Relaxed structures from a DFT study of gaseous InFI2; name: fluorodiiodoindium

They can include metastable forms and fragments. An ion may have rearranged or come apart. Learned potentials proposed many of the starting structures.

The neutral form of InFI2 (1 F, 2 I and 1 In atoms, singlet), relaxed in ωB97X-D3(BJ):
4
pbc="F F F"
In 0.015 0.051 -0.066
F 0.348 1.188 -1.601
I 1.978 -0.25 1.581
I -2.341 -0.99 0.086

The cation of InFI2 (1 F, 2 I and 1 In atoms, charge +1, doublet), relaxed in ωB97X-D3(BJ):
4
pbc="F F F"
In 0.091 0.324 -0.434
F 0.387 1.434 -1.927
I 1.303 -0.592 1.709
I -1.781 -1.165 0.652

The anion of InFI2 (1 F, 2 I and 1 In atoms, charge -1, doublet), relaxed in ωB97X-D3(BJ):
4
pbc="F F F"
In 0.252 -0.36 -0.549
F 0.209 1.493 -1.339
I 1.873 -0.219 1.674
I -2.334 -0.914 0.214
